Relaxed point defects in Cd2MgTeSe2 (Cmc21)

Each is one defect in a periodic cell, named by the atoms that it adds and removes. Nearby atoms may have rearranged, and its site needn't be the most stable one. Unless it was free, the lattice is the bulk crystal's, which may come from another functional.

Mg in place of one Se atom (Cd16Mg9Se15Te8, charge +2), relaxed in r2SCAN+rVV10:
48
Lattice="0 -7.5925 7.1634 0 -7.5925 -7.1634 13.1123 0 0" pbc="T T T"
Mg 4.199 -7.593 -6.124
Te 6.424 -6.352 -4.576
Se 8.759 -10.136 -4.453
Se 4.306 -9.937 -4.501
Te 0.197 -9.843 -4.426
Se 10.87 -6.324 -4.406
Mg 6.603 -9.023 -3.71
Cd 3.697 -5.546 -3.669
Cd 10.865 -8.845 -3.48
Cd 2.324 -8.066 -3.542
Mg 12.863 -5.052 -3.515
Cd 8.784 -4.936 -3.538
Cd 2.04 -13.805 -1.203
Te 12.849 -12.445 -0.986
Se 4.291 -5.276 -0.976
Se 8.825 -12.567 -0.911
Te 6.468 -8.938 -0.937
Se 2.18 -8.811 -0.89
Se 8.613 -5.034 -0.899
Se 10.91 -1.277 -0.865
Te 6.441 -1.203 -0.902
Se 4.387 -12.704 -0.756
Se 10.893 -8.775 -0.831
Te 0.048 -4.96 -0.789
Se 2.319 -1.197 -0.677
Mg 6.731 -13.68 -0.201
Mg 6.504 -6.281 -0.155
Mg 13.098 -9.818 -0.103
Cd 10.767 -6.281 0.02
Cd 4.397 -2.945 0.037
Mg 0.001 -2.256 -0.013
Cd 10.788 -14.028 0.107
Cd 8.8 -10.101 0.1
Cd 8.776 -2.566 0.067
Cd 4.19 -10.148 0.206
Cd 2.243 -6.44 0.25
Te 6.489 -6.397 2.642
Te 13.11 -10.093 2.683
Se 10.954 -6.269 2.67
Se 4.258 -10.463 2.837
Se 8.657 -10.053 2.754
Se 2.16 -6.288 2.962
Mg 13.038 -4.968 3.376
Mg 6.376 -9.11 3.457
Cd 10.805 -8.733 3.639
Cd 8.803 -5.049 3.585
Cd 4.374 -4.896 3.644
Cd 2.326 -8.914 3.712

Mg in place of one Se atom (Cd16Mg9Se15Te8, charge +4), relaxed in r2SCAN+rVV10:
48
Lattice="0 -7.5925 7.1634 0 -7.5925 -7.1634 13.1123 0 0" pbc="T T T"
Mg 4.365 -7.593 -6.506
Te 6.365 -6.424 -4.741
Te 12.989 -9.969 -4.552
Se 8.704 -10.056 -4.465
Se 4.32 -9.927 -4.539
Se 10.752 -6.34 -4.443
Mg 6.573 -9.013 -3.636
Cd 8.698 -4.951 -3.584
Mg 12.529 -4.906 -3.464
Cd 10.722 -8.77 -3.376
Cd 4.75 -4.751 -3.294
Cd 2.134 -9.368 -3.204
Cd 1.995 -13.782 -1.28
Te 12.804 -12.471 -1.035
Se 8.581 -5.03 -0.953
Se 8.893 -12.518 -0.875
Te 6.508 -8.909 -0.908
Te 6.49 -1.263 -0.894
Se 10.907 -1.302 -0.892
Se 4.377 -12.756 -0.808
Se 10.905 -8.758 -0.783
Se 4.32 -5.361 -0.827
Te 13.109 -4.974 -0.822
Se 2.177 -8.951 -0.676
Se 2.33 -1.179 -0.666
Mg 6.78 -13.665 -0.437
Mg 0.011 -2.27 -0.132
Mg 13.023 -9.908 -0.029
Mg 6.588 -6.299 -0.037
Cd 10.707 -6.267 0.014
Cd 4.365 -2.963 0.002
Cd 10.79 -14.081 0.089
Cd 8.825 -10.076 0.137
Cd 8.844 -2.618 0.087
Cd 4.326 -10.244 0.168
Cd 2.103 -6.468 0.172
Se 10.855 -6.313 2.639
Te 13.105 -10.051 2.723
Te 6.594 -6.228 2.719
Se 4.349 -10.055 2.797
Se 8.642 -10.07 2.764
Se 2.116 -6.238 2.881
Mg 12.925 -5.067 3.327
Mg 6.517 -8.877 3.455
Cd 10.76 -8.734 3.636
Cd 4.341 -4.914 3.558
Cd 2.249 -8.804 3.747
Cd 8.913 -4.893 3.656

Mg in place of one Se atom (Cd16Mg9Se15Te8, charge -2), relaxed in r2SCAN+rVV10:
48
Lattice="0 -7.5925 7.1634 0 -7.5925 -7.1634 13.1123 0 0" pbc="T T T"
Se 8.671 -10.089 -4.479
Se 4.154 -9.945 -4.471
Te 6.346 -6.214 -4.486
Cd 1.764 -8.21 -4.373
Se 11.086 -6.298 -4.436
Cd 3.438 -4.84 -4.379
Mg 0.601 -5.569 -4.114
Mg 6.433 -8.923 -3.896
Cd 10.879 -8.815 -3.635
Cd 8.799 -5.134 -3.626
Mg 2.754 -6.568 -2.288
Te 6.655 -8.831 -1.087
Te 0.161 -5.179 -1.112
Te 13.07 -12.583 -0.95
Se 8.722 -12.712 -0.866
Se 4.343 -12.61 -0.881
Se 10.976 -8.865 -0.942
Se 8.772 -5.075 -0.927
Te 6.527 -1.267 -0.919
Se 10.956 -1.285 -0.93
Se 2.165 -1.243 -0.889
Se 2.231 -8.715 -0.773
Se 4.327 -5.219 -0.652
Mg 0.032 -2.503 -0.301
Mg 0.06 -9.933 -0.163
Mg 6.485 -13.751 -0.096
Mg 6.602 -6.221 -0.133
Cd 8.87 -10.196 -0.009
Cd 4.364 -10.095 -0.025
Cd 10.944 -6.354 -0.039
Cd 4.198 -2.654 0.041
Cd 8.84 -2.588 0.024
Cd 10.88 -13.977 0.078
Cd 2.183 -13.898 0.53
Cd 2.199 -6.381 0.59
Te 12.945 -2.77 2.447
Te 0.061 -10.308 2.61
Se 4.52 -9.918 2.611
Se 10.906 -6.433 2.648
Te 6.596 -6.283 2.647
Se 8.758 -10.181 2.66
Se 2.174 -6.313 3.121
Mg 6.665 -8.942 3.474
Mg 13.005 -5.279 3.512
Cd 10.914 -8.937 3.571
Cd 8.875 -4.994 3.631
Cd 2.31 -8.946 3.65
Cd 4.361 -4.802 3.659

Mg in place of one Se atom (Cd16Mg9Se15Te8, charge +3, atomic moments summing to 0.4 μB), relaxed in r2SCAN+rVV10:
48
Lattice="0 -7.5925 7.1634 0 -7.5925 -7.1634 13.1123 0 0" pbc="T T T"
Mg 4.31 -7.671 -6.283
Te 6.433 -6.418 -4.664
Se 4.374 -9.971 -4.574
Se 8.785 -10.125 -4.466
Te 0.162 -9.812 -4.434
Se 10.755 -6.32 -4.428
Mg 6.635 -9.063 -3.691
Cd 4.046 -5.397 -3.522
Cd 8.708 -4.899 -3.547
Mg 12.584 -4.91 -3.469
Cd 10.839 -8.805 -3.448
Cd 2.432 -8.459 -3.395
Cd 2.001 -13.801 -1.172
Te 12.819 -12.45 -0.982
Se 8.83 -12.544 -0.915
Te 6.471 -8.946 -0.938
Se 4.287 -5.366 -0.879
Se 8.598 -5.026 -0.917
Se 10.917 -1.276 -0.881
Te 6.474 -1.225 -0.927
Se 4.365 -12.72 -0.776
Se 2.191 -8.845 -0.783
Se 10.885 -8.749 -0.821
Te 0.034 -4.941 -0.8
Se 2.328 -1.2 -0.676
Mg 6.722 -13.664 -0.324
Mg 13.058 -9.836 -0.107
Mg 6.556 -6.312 -0.11
Cd 4.4 -2.963 -0.084
Cd 10.752 -6.258 0.02
Mg 0.003 -2.244 -0.022
Cd 10.76 -14.041 0.092
Cd 8.811 -10.091 0.102
Cd 8.813 -2.579 0.067
Cd 4.242 -10.194 0.222
Cd 2.15 -6.447 0.288
Se 8.661 -10.028 2.747
Te 13.1 -10.045 2.671
Te 6.504 -6.363 2.669
Se 10.941 -6.242 2.655
Se 4.271 -10.398 2.857
Se 2.122 -6.27 2.97
Mg 6.401 -9.063 3.43
Mg 13.006 -4.942 3.386
Cd 10.8 -8.687 3.63
Cd 8.821 -5.016 3.595
Cd 4.343 -4.919 3.624
Cd 2.298 -8.884 3.72

Mg in place of one Se atom (Cd16Mg9Se15Te8, charge +1, atomic moments summing to 0.4 μB), loosely relaxed in r2SCAN+rVV10:
48
Lattice="0 -7.5925 7.1634 0 -7.5925 -7.1634 13.1123 0 0" pbc="T T T"
Mg 4.07 -7.541 -6.075
Se 4.227 -9.885 -4.464
Te 0.18 -9.84 -4.453
Te 6.433 -6.301 -4.502
Se 8.727 -10.139 -4.43
Se 10.974 -6.292 -4.376
Mg 6.549 -9.001 -3.722
Cd 3.636 -5.447 -3.676
Cd 2.149 -7.886 -3.556
Cd 10.847 -8.816 -3.513
Mg 0.081 -5.272 -3.531
Cd 8.819 -4.974 -3.53
Cd 2.053 -13.861 -1.164
Te 12.87 -12.457 -1.013
Se 4.301 -5.222 -0.959
Se 8.797 -12.603 -0.88
Te 6.486 -8.924 -0.939
Se 2.166 -8.775 -0.898
Se 8.65 -5.042 -0.874
Se 10.9 -1.261 -0.855
Te 6.459 -1.209 -0.91
Se 4.381 -12.701 -0.792
Se 10.899 -8.804 -0.844
Te 0.024 -4.971 -0.766
Se 2.269 -1.271 -0.804
Mg 6.51 -6.258 -0.157
Mg 6.69 -13.703 -0.128
Mg 0 -9.835 -0.093
Cd 10.781 -6.319 0.046
Mg 13.1 -2.274 -0.045
Cd 10.809 -14.009 0.147
Cd 4.182 -10.149 0.136
Cd 8.804 -10.121 0.101
Cd 4.379 -2.881 0.077
Cd 8.776 -2.571 0.082
Cd 2.25 -6.401 0.261
Te 6.508 -6.407 2.637
Te 13.074 -10.232 2.677
Se 10.975 -6.292 2.698
Se 4.26 -10.42 2.782
Se 8.67 -10.072 2.756
Se 2.19 -6.29 2.964
Mg 13.078 -4.978 3.348
Mg 6.394 -9.111 3.45
Cd 2.253 -8.934 3.613
Cd 10.829 -8.778 3.642
Cd 8.811 -5.066 3.609
Cd 4.415 -4.831 3.635

Mg in place of one Se atom (Cd16Mg9Se15Te8, charge -1, atomic moments summing to 0.4 μB), relaxed in r2SCAN+rVV10:
48
Lattice="0 -7.5925 7.1634 0 -7.5925 -7.1634 13.1123 0 0" pbc="T T T"
Se 8.653 -10.091 -4.486
Te 6.337 -6.211 -4.466
Se 4.138 -9.968 -4.432
Cd 1.731 -8.305 -4.422
Se 11.063 -6.305 -4.441
Cd 3.502 -4.759 -4.365
Mg 0.515 -5.525 -4.13
Mg 6.426 -8.926 -3.883
Cd 10.843 -8.818 -3.633
Cd 8.792 -5.119 -3.603
Mg 2.771 -6.56 -2.351
Te 0.2 -5.192 -1.162
Te 6.658 -8.83 -1.078
Se 8.733 -12.714 -0.888
Te 0.012 -12.61 -0.859
Se 10.988 -8.889 -0.946
Se 2.237 -8.694 -0.876
Se 8.792 -5.085 -0.911
Te 6.522 -1.269 -0.914
Se 10.962 -1.293 -0.945
Se 4.328 -12.621 -0.798
Se 2.17 -1.246 -0.827
Se 4.33 -5.208 -0.732
Mg 0.016 -2.52 -0.301
Mg 0.084 -9.912 -0.16
Mg 6.513 -13.763 -0.075
Cd 10.965 -6.378 -0.059
Mg 6.603 -6.215 -0.139
Cd 8.869 -10.206 -0.007
Cd 4.36 -10.058 -0.037
Cd 8.843 -2.589 0.02
Cd 10.857 -14 0.077
Cd 4.232 -2.664 0.078
Cd 2.222 -13.944 0.502
Cd 2.24 -6.381 0.559
Te 12.903 -2.802 2.455
Te 0.08 -10.274 2.613
Se 4.493 -9.852 2.602
Se 10.919 -6.423 2.636
Te 6.564 -6.272 2.648
Se 8.754 -10.182 2.658
Se 2.167 -6.299 3.095
Mg 6.67 -8.934 3.476
Cd 10.9 -8.923 3.555
Mg 13.005 -5.295 3.574
Cd 8.863 -4.998 3.601
Cd 2.298 -8.896 3.692
Cd 4.341 -4.831 3.709

Mg in place of one Te atom (Cd16Mg9Se16Te7, charge +2), relaxed in r2SCAN+rVV10:
48
Lattice="0 -7.5925 7.1634 0 -7.5925 -7.1634 13.1123 0 0" pbc="T T T"
Te 0 -10.188 -4.501
Se 4.501 -10.19 -4.513
Se 8.611 -10.192 -4.513
Te 6.556 -6.238 -4.489
Se 2.053 -6.401 -4.245
Se 11.063 -6.398 -4.239
Mg 6.556 -8.901 -3.719
Cd 2.434 -9.029 -3.584
Cd 10.678 -9.029 -3.588
Cd 4.26 -4.983 -3.375
Cd 8.851 -4.979 -3.383
Mg 13.109 -7.324 -2.406
Te 6.556 -8.776 -0.953
Se 2.038 -8.701 -0.951
Se 11.07 -8.698 -0.953
Te 6.553 -1.243 -0.965
Se 2.224 -1.292 -0.89
Se 10.887 -1.295 -0.885
Se 4.354 -12.599 -0.844
Se 8.763 -12.6 -0.835
Se 4.127 -5.209 -0.757
Se 8.989 -5.204 -0.765
Te 0.001 -12.7 -0.708
Mg 6.557 -13.74 -0.118
Mg 6.56 -6.106 -0.148
Cd 4.28 -10.078 0.04
Cd 8.834 -10.077 0.039
Mg 13.108 -9.956 -0.048
Cd 1.51 -6.073 -0.007
Cd 11.603 -6.069 -0.005
Cd 4.344 -2.699 -0.022
Cd 8.763 -2.698 -0.023
Mg 0.001 -2.065 -0.047
Cd 2.419 -14.063 0.163
Cd 10.701 -14.065 0.165
Mg 0.002 -12.655 2.199
Te 6.557 -6.377 2.622
Se 4.335 -10.143 2.695
Se 8.767 -10.138 2.695
Te 13.107 -10.012 2.736
Se 2.129 -6.223 2.652
Se 10.981 -6.226 2.655
Mg 6.55 -9.036 3.412
Cd 2.34 -8.678 3.588
Cd 10.764 -8.68 3.594
Mg 13.11 -5.259 3.607
Cd 4.312 -5.064 3.643
Cd 8.801 -5.064 3.651

Mg in place of one Te atom (Cd16Mg9Se16Te7, charge +4), relaxed in r2SCAN+rVV10:
48
Lattice="0 -7.5925 7.1634 0 -7.5925 -7.1634 13.1123 0 0" pbc="T T T"
Se 4.561 -10.296 -4.493
Se 8.546 -10.293 -4.495
Te 6.562 -6.316 -4.549
Te 13.108 -10.133 -4.421
Se 2.04 -6.426 -4.259
Se 11.081 -6.422 -4.258
Cd 2.563 -9.021 -3.666
Cd 10.541 -9.013 -3.674
Mg 6.553 -8.934 -3.709
Cd 4.279 -5.004 -3.598
Cd 8.843 -5.003 -3.593
Mg 13.109 -7.646 -2.741
Te 6.549 -1.125 -1.054
Se 1.991 -8.652 -1.013
Te 6.555 -8.709 -0.967
Se 11.115 -8.649 -1.017
Se 4.356 -4.955 -0.946
Se 8.76 -4.953 -0.941
Se 4.355 -12.563 -0.813
Se 8.76 -12.561 -0.811
Se 2.233 -1.248 -0.807
Se 10.871 -1.244 -0.802
Te 0.007 -12.582 -0.734
Mg 6.557 -6.03 -0.203
Mg 6.557 -13.688 -0.135
Cd 4.314 -10.069 0
Cd 8.795 -10.066 0.003
Cd 4.417 -2.502 0.047
Cd 8.684 -2.498 0.047
Cd 2.385 -13.987 0.129
Cd 10.738 -13.978 0.123
Mg 13.106 -9.86 0.087
Mg 13.109 -1.858 0.069
Cd 2.776 -6.525 0.308
Cd 10.337 -6.525 0.314
Mg 0.007 -12.653 2.174
Te 6.56 -6.42 2.548
Se 4.321 -10.127 2.638
Se 8.783 -10.126 2.642
Te 13.107 -10.036 2.838
Se 2.17 -6.289 2.799
Se 10.946 -6.29 2.803
Mg 6.55 -9.073 3.356
Mg 0.002 -5.23 3.578
Cd 2.353 -8.776 3.704
Cd 10.75 -8.776 3.711
Cd 4.389 -5.144 3.725
Cd 8.73 -5.138 3.727

Mg in place of one Te atom (Cd16Mg9Se16Te7, charge -2), relaxed in r2SCAN+rVV10:
48
Lattice="0 -7.5925 7.1634 0 -7.5925 -7.1634 13.1123 0 0" pbc="T T T"
Te 6.549 -6.391 -4.641
Se 4.357 -10.141 -4.507
Se 8.762 -10.136 -4.479
Te 13.105 -10.121 -4.478
Se 2.221 -6.345 -4.494
Se 10.894 -6.342 -4.496
Mg 6.554 -9.051 -3.785
Cd 4.332 -5.025 -3.551
Cd 8.772 -5.028 -3.557
Cd 2.262 -8.814 -3.461
Mg 0.003 -5.433 -3.46
Cd 10.858 -8.799 -3.438
Mg 13.101 -7.153 -1.151
Te 0 -12.837 -0.984
Se 4.36 -12.619 -0.955
Te 6.546 -8.885 -1.003
Te 6.571 -1.238 -0.989
Se 8.752 -12.637 -0.928
Se 4.423 -5.145 -0.938
Se 8.694 -5.144 -0.942
Se 10.978 -1.367 -0.907
Se 2.147 -1.333 -0.921
Se 11.062 -8.854 -0.769
Se 2.034 -8.84 -0.79
Mg 6.548 -13.742 -0.247
Mg 6.56 -6.215 -0.173
Mg 13.111 -10.269 -0.067
Cd 1.713 -4.939 -0.095
Mg 0.012 -2.665 -0.115
Cd 2.337 -14.059 0.031
Cd 10.788 -14.081 0.028
Cd 4.227 -10.134 0.031
Cd 8.864 -10.142 0.031
Cd 11.394 -4.991 -0.034
Cd 4.296 -2.66 -0.047
Cd 8.829 -2.675 -0.011
Se 2.119 -6.362 2.491
Se 10.978 -6.37 2.536
Te 6.556 -6.322 2.615
Se 4.377 -10.118 2.679
Se 8.736 -10.118 2.682
Te 0.005 -10.358 2.761
Mg 6.558 -8.99 3.393
Mg -0.001 -5.251 3.39
Cd 4.165 -5.071 3.527
Cd 2.223 -8.763 3.578
Cd 10.895 -8.781 3.591
Cd 8.936 -5.067 3.56

Mg in place of one Te atom (Cd16Mg9Se16Te7, charge +3, atomic moments summing to 0.3 μB), relaxed in r2SCAN+rVV10:
48
Lattice="0 -7.5925 7.1634 0 -7.5925 -7.1634 13.1123 0 0" pbc="T T T"
Se 4.502 -10.224 -4.494
Se 8.605 -10.224 -4.492
Te 13.109 -10.155 -4.458
Te 6.56 -6.293 -4.544
Se 2.053 -6.386 -4.239
Se 11.067 -6.382 -4.231
Mg 6.553 -8.928 -3.725
Cd 2.454 -8.991 -3.647
Cd 10.652 -8.988 -3.648
Cd 4.282 -4.978 -3.539
Cd 8.835 -4.976 -3.539
Mg 13.108 -7.269 -2.332
Te 6.555 -8.769 -0.973
Se 2.034 -8.749 -0.971
Se 11.072 -8.747 -0.972
Te 6.549 -1.173 -1.039
Se 4.311 -5.049 -0.892
Se 8.807 -5.046 -0.892
Se 4.341 -12.607 -0.842
Se 8.773 -12.608 -0.832
Se 2.217 -1.292 -0.838
Se 10.887 -1.292 -0.833
Te 0.004 -12.647 -0.714
Mg 6.56 -6.11 -0.178
Mg 6.555 -13.716 -0.15
Cd 4.299 -10.102 0.008
Cd 8.81 -10.099 0.01
Cd 4.393 -2.573 0.024
Cd 8.707 -2.571 0.025
Mg 13.109 -2.056 0.002
Mg 13.108 -9.929 0.053
Cd 2.267 -6.33 0.123
Cd 10.854 -6.325 0.125
Cd 2.395 -14.046 0.154
Cd 10.725 -14.045 0.158
Mg 0.005 -12.655 2.19
Te 6.563 -6.398 2.579
Se 4.324 -10.118 2.653
Se 8.78 -10.116 2.654
Se 2.142 -6.253 2.741
Se 10.972 -6.256 2.746
Te 13.109 -10.029 2.818
Mg 6.551 -9.052 3.356
Mg 0.001 -5.21 3.594
Cd 2.348 -8.728 3.664
Cd 10.756 -8.729 3.669
Cd 4.356 -5.096 3.667
Cd 8.765 -5.094 3.678

Mg in place of one Te atom (Cd16Mg9Se16Te7, charge +1, atomic moments summing to 0.4 μB), relaxed in r2SCAN+rVV10:
48
Lattice="0 -7.5925 7.1634 0 -7.5925 -7.1634 13.1123 0 0" pbc="T T T"
Te 0.009 -10.192 -4.462
Se 4.475 -10.193 -4.525
Se 8.651 -10.179 -4.489
Te 6.563 -6.269 -4.51
Se 2.091 -6.437 -4.287
Se 11.073 -6.393 -4.229
Mg 6.555 -8.938 -3.721
Cd 2.408 -9.058 -3.511
Cd 10.722 -9.034 -3.49
Cd 4.262 -5 -3.424
Cd 8.856 -4.979 -3.408
Mg 13.093 -7.218 -2.337
Te 6.561 -8.814 -0.951
Te 6.523 -1.19 -0.976
Se 4.311 -12.693 -0.875
Se 2.134 -8.767 -0.883
Se 11.135 -8.509 -0.894
Se 2.035 -1.438 -0.874
Se 8.804 -12.556 -0.813
Se 8.895 -5.16 -0.786
Se 4.185 -5.15 -0.792
Se 10.889 -1.304 -0.844
Te 0.023 -12.663 -0.711
Mg 6.541 -6.129 -0.156
Mg 6.575 -13.689 -0.14
Cd 1.61 -6.049 -0.134
Cd 4.286 -2.619 -0.052
Mg 12.954 -2.64 -0.106
Cd 4.275 -10.172 0.039
Cd 8.941 -9.985 0.017
Mg 13.109 -9.901 -0.036
Cd 8.727 -2.654 -0.021
Cd 2.368 -14.201 0.128
Cd 10.75 -14.066 0.148
Cd 11.66 -5.393 0.056
Mg 0.031 -12.701 2.169
Te 6.573 -6.367 2.627
Se 2.093 -6.272 2.615
Se 4.34 -10.14 2.706
Se 8.78 -10.124 2.68
Te 13.081 -10.065 2.741
Se 10.991 -6.252 2.652
Mg 6.56 -9.035 3.397
Cd 2.296 -8.72 3.617
Mg 13.102 -5.254 3.611
Cd 4.265 -5.094 3.591
Cd 10.773 -8.685 3.652
Cd 8.85 -5.071 3.666

Mg in place of one Te atom (Cd16Mg9Se16Te7, charge -1, atomic moments summing to 0.3 μB), relaxed in r2SCAN+rVV10:
48
Lattice="0 -7.5925 7.1634 0 -7.5925 -7.1634 13.1123 0 0" pbc="T T T"
Te 13.049 -10.224 -4.568
Te 6.53 -6.375 -4.637
Se 4.356 -10.149 -4.513
Se 8.723 -10.142 -4.453
Se 2.183 -6.376 -4.451
Se 10.865 -6.392 -4.482
Mg 6.527 -9.025 -3.766
Cd 2.206 -8.901 -3.552
Mg 13.062 -5.373 -3.628
Cd 4.306 -5.021 -3.566
Cd 8.759 -5.014 -3.592
Cd 10.852 -8.865 -3.459
Mg 0.12 -6.997 -1.06
Te 13.101 -12.82 -0.97
Te 6.575 -8.874 -0.985
Se 8.618 -4.987 -0.954
Te 6.584 -1.13 -1.009
Se 8.817 -12.652 -0.884
Se 4.314 -12.571 -0.912
Se 1.997 -8.811 -0.873
Se 4.524 -5.064 -0.949
Se 11.045 -1.486 -0.891
Se 2.145 -1.352 -0.878
Se 11.085 -8.758 -0.806
Mg 6.543 -13.647 -0.236
Cd 11.153 -5.429 -0.178
Mg 0.071 -2.87 -0.198
Mg 13.087 -10.225 -0.089
Mg 6.592 -6.226 -0.117
Cd 4.37 -2.572 -0.051
Cd 10.842 -14.172 0.027
Cd 4.22 -10.062 0.031
Cd 8.924 -10.132 0.009
Cd 1.961 -4.953 0.004
Cd 8.785 -2.539 0.038
Cd 2.311 -14.06 0.057
Se 2.135 -6.378 2.536
Se 10.933 -6.374 2.564
Te 6.543 -6.315 2.649
Te 0.01 -10.293 2.74
Se 4.366 -10.111 2.675
Se 8.742 -10.11 2.66
Mg 6.559 -8.992 3.383
Mg 13.097 -5.31 3.408
Cd 2.257 -8.77 3.636
Cd 10.866 -8.791 3.619
Cd 4.166 -5.063 3.575
Cd 8.905 -5.067 3.608

Cd in place of one Se atom (Cd17Mg8Se15Te8, charge +4), relaxed in r2SCAN+rVV10:
48
Lattice="0 -7.5925 7.1634 0 -7.5925 -7.1634 13.1123 0 0" pbc="T T T"
Te 6.438 -6.471 -4.664
Te 12.967 -10.16 -4.618
Se 8.721 -10.147 -4.567
Se 10.795 -6.421 -4.57
Se 4.452 -10.176 -4.532
Mg 6.605 -9.075 -3.721
Cd 8.684 -5.087 -3.671
Mg 12.348 -4.771 -3.633
Cd 2.219 -9.587 -3.482
Cd 10.716 -8.833 -3.517
Cd 4.86 -4.636 -3.52
Cd 2.295 -6.346 -2.191
Te 6.606 -1.291 -1.077
Se 8.724 -12.701 -0.989
Te 6.666 -8.838 -1.009
Te 0.07 -5.118 -0.971
Se 8.764 -5.028 -1.025
Se 10.964 -1.315 -1.007
Te 13.002 -12.55 -0.876
Se 10.92 -8.9 -0.924
Se 2.252 -8.718 -0.927
Se 4.325 -5.116 -0.903
Se 4.442 -12.567 -0.849
Se 2.224 -1.28 -0.75
Cd 2.247 -13.883 -0.636
Mg 6.582 -13.833 -0.274
Mg 6.658 -6.211 -0.257
Mg 0 -9.876 -0.215
Mg 0.004 -2.328 -0.211
Cd 10.757 -14.063 -0.06
Cd 8.855 -10.284 0.015
Cd 4.455 -10.089 0.004
Cd 10.676 -6.485 -0.012
Cd 8.864 -2.58 -0.024
Cd 4.407 -2.517 -0.003
Cd 2.369 -6.328 0.683
Te 0.06 -10.015 2.547
Te 6.583 -6.338 2.483
Se 8.747 -10.188 2.637
Se 4.358 -9.948 2.643
Se 10.906 -6.317 2.59
Se 2.156 -6.255 3.167
Mg 6.64 -8.946 3.321
Cd 10.789 -8.767 3.52
Mg 12.939 -5.173 3.522
Cd 8.815 -5.004 3.542
Cd 4.515 -5.007 3.676
Cd 2.25 -8.875 3.794

Cd in place of one Se atom (Cd17Mg8Se15Te8, charge -2), relaxed in r2SCAN+rVV10:
48
Lattice="0 -7.5925 7.1634 0 -7.5925 -7.1634 13.1123 0 0" pbc="T T T"
Cd 3.057 -6.372 -4.765
Se 8.646 -10.107 -4.481
Te 6.281 -6.227 -4.504
Se 4.103 -9.84 -4.377
Se 11.025 -6.291 -4.424
Mg 6.426 -8.918 -3.857
Cd 8.731 -5.134 -3.653
Cd 10.827 -8.814 -3.641
Mg 0.423 -5.512 -3.645
Cd 1.463 -8.219 -3.359
Cd 3.131 -4.313 -2.966
Se 2.2 -1.508 -1.173
Se 4.529 -12.608 -1.149
Te 6.609 -8.842 -1.057
Te 0.105 -12.746 -0.988
Se 8.801 -5.083 -0.957
Te 6.57 -1.234 -0.961
Se 10.986 -8.924 -0.944
Te 0.015 -5.117 -0.909
Se 10.947 -1.289 -0.893
Se 8.792 -12.697 -0.842
Se 2.178 -8.92 -0.777
Se 4.449 -5.016 -0.654
Cd 2.511 -14.189 -0.182
Mg 6.633 -6.202 -0.217
Mg 0.026 -2.435 -0.206
Mg 6.551 -13.756 -0.102
Mg 0.022 -10.095 -0.138
Cd 4.351 -10.231 -0.024
Cd 8.841 -10.172 0.008
Cd 10.867 -6.448 0.037
Cd 8.828 -2.614 0.025
Cd 10.944 -13.982 0.087
Cd 2.323 -6.421 0.106
Cd 4.289 -2.499 0.196
Te 12.997 -2.707 2.543
Te 13.077 -10.351 2.616
Se 4.522 -10.032 2.6
Te 6.634 -6.287 2.559
Se 8.717 -10.171 2.671
Se 10.899 -6.437 2.709
Se 2.209 -6.282 2.751
Cd 2.274 -8.85 3.306
Mg 6.604 -8.917 3.42
Mg 13.072 -5.302 3.424
Cd 4.371 -4.785 3.395
Cd 10.865 -8.942 3.606
Cd 8.854 -4.995 3.66

Cd in place of one Se atom (Cd17Mg8Se15Te8, charge -4), loosely relaxed in r2SCAN+rVV10:
48
Lattice="0 -7.5925 7.1634 0 -7.5925 -7.1634 13.1123 0 0" pbc="T T T"
Cd 3.534 -6.808 -4.855
Se 11.236 -6.333 -4.51
Se 8.709 -10.06 -4.433
Te 6.56 -6.205 -4.428
Se 4.24 -10.043 -4.308
Mg 0.756 -5.737 -4.101
Mg 6.462 -8.896 -3.813
Cd 10.989 -8.835 -3.685
Cd 9.013 -5.122 -3.662
Cd 1.812 -8.334 -3.332
Cd 3.248 -4.598 -3.184
Te 12.805 -12.472 -1.272
Te 0.086 -5.165 -1.178
Te 6.52 -8.82 -1
Se 10.923 -8.84 -0.976
Se 2.099 -1.217 -1.036
Se 4.221 -12.76 -0.865
Se 8.755 -5.015 -0.919
Se 10.922 -1.275 -0.942
Te 6.522 -1.218 -0.906
Se 8.637 -12.682 -0.849
Se 2.166 -8.938 -0.658
Se 4.41 -4.924 -0.662
Mg 0.019 -2.501 -0.357
Mg 6.575 -6.143 -0.181
Mg 13.051 -9.986 -0.091
Cd 10.913 -6.32 -0.08
Cd 10.843 -13.964 0.049
Mg 6.409 -13.749 -0.018
Cd 8.805 -10.145 -0.012
Cd 4.312 -10.308 0.074
Cd 2.313 -6.382 0.099
Cd 8.81 -2.555 0.065
Cd 4.134 -2.399 0.222
Cd 1.67 -13.904 0.345
Te 0.009 -2.69 2.391
Te 13.068 -10.37 2.634
Se 10.884 -6.394 2.591
Te 6.648 -6.311 2.605
Se 8.738 -10.134 2.656
Se 4.528 -10.012 2.694
Se 2.217 -6.351 2.749
Mg 13.079 -5.28 3.209
Cd 2.243 -8.916 3.469
Mg 6.64 -8.93 3.474
Cd 10.895 -8.881 3.537
Cd 8.882 -4.971 3.654
Cd 4.378 -4.938 3.669
